Relaxed crystal structures

AgSbSe3 (C2/m), relaxed in r2SCAN+rVV10:
{"group": "C2/m", "cell": {"a": 14.621, "b": 3.913, "c": 10.08, "beta": 112.17}, "sites": [["Ag", "4i", 0.1342, 0, 0.3996], ["Sb", "4i", 0.3013, 0, 0.1788], ["Se", "4i", 0.125, 0, 0.9519], ["Se", "4i", 0.2685, 0, 0.6796], ["Se", "4i", 0.4895, 0, 0.6084]]}

AgSbSe3 (Pnma), relaxed in r2SCAN+rVV10:
{"group": "Pnma", "cell": {"a": 19.746, "b": 4.021, "c": 6.809}, "sites": [["Ag", "4c", 0.2244, 0.25, 0.0968], ["Sb", "4c", 0.0489, 0.75, 0.2932], ["Se", "4c", 0.1317, 0.25, 0.393], ["Se", "4c", 0.0702, 0.75, 0.9136], ["Se", "4c", 0.1903, 0.75, 0.8826]]}

AgSbSe3 (Pnma), relaxed in r2SCAN+rVV10:
{"group": "Pnma", "cell": {"a": 6.527, "b": 3.933, "c": 19.972}, "sites": [["Ag", "4c", 0.1487, 0.25, 0.2344], ["Sb", "4c", 0.203, 0.25, 0.5486], ["Se", "4c", 0.0898, 0.25, 0.9218], ["Se", "4c", 0.1165, 0.25, 0.8032], ["Se", "4c", 0.4122, 0.25, 0.13]]}

AgSbSe3 (C2/m), relaxed in r2SCANh:
{"group": "C2/m", "cell": {"a": 14.916, "b": 3.916, "c": 10.094, "beta": 111.51}, "sites": [["Ag", "4i", 0.1329, 0, 0.4018], ["Sb", "4i", 0.2988, 0, 0.1794], ["Se", "4i", 0.1311, 0, 0.9556], ["Se", "4i", 0.2676, 0, 0.6772], ["Se", "4i", 0.4908, 0, 0.6084]]}

AgSbSe3 (Pnma), relaxed in r2SCANh:
{"group": "Pnma", "cell": {"a": 6.717, "b": 3.932, "c": 20.318}, "sites": [["Ag", "4c", 0.1647, 0.25, 0.235], ["Sb", "4c", 0.2075, 0.25, 0.5521], ["Se", "4c", 0.0786, 0.25, 0.9173], ["Se", "4c", 0.0981, 0.25, 0.8015], ["Se", "4c", 0.4143, 0.25, 0.1295]]}
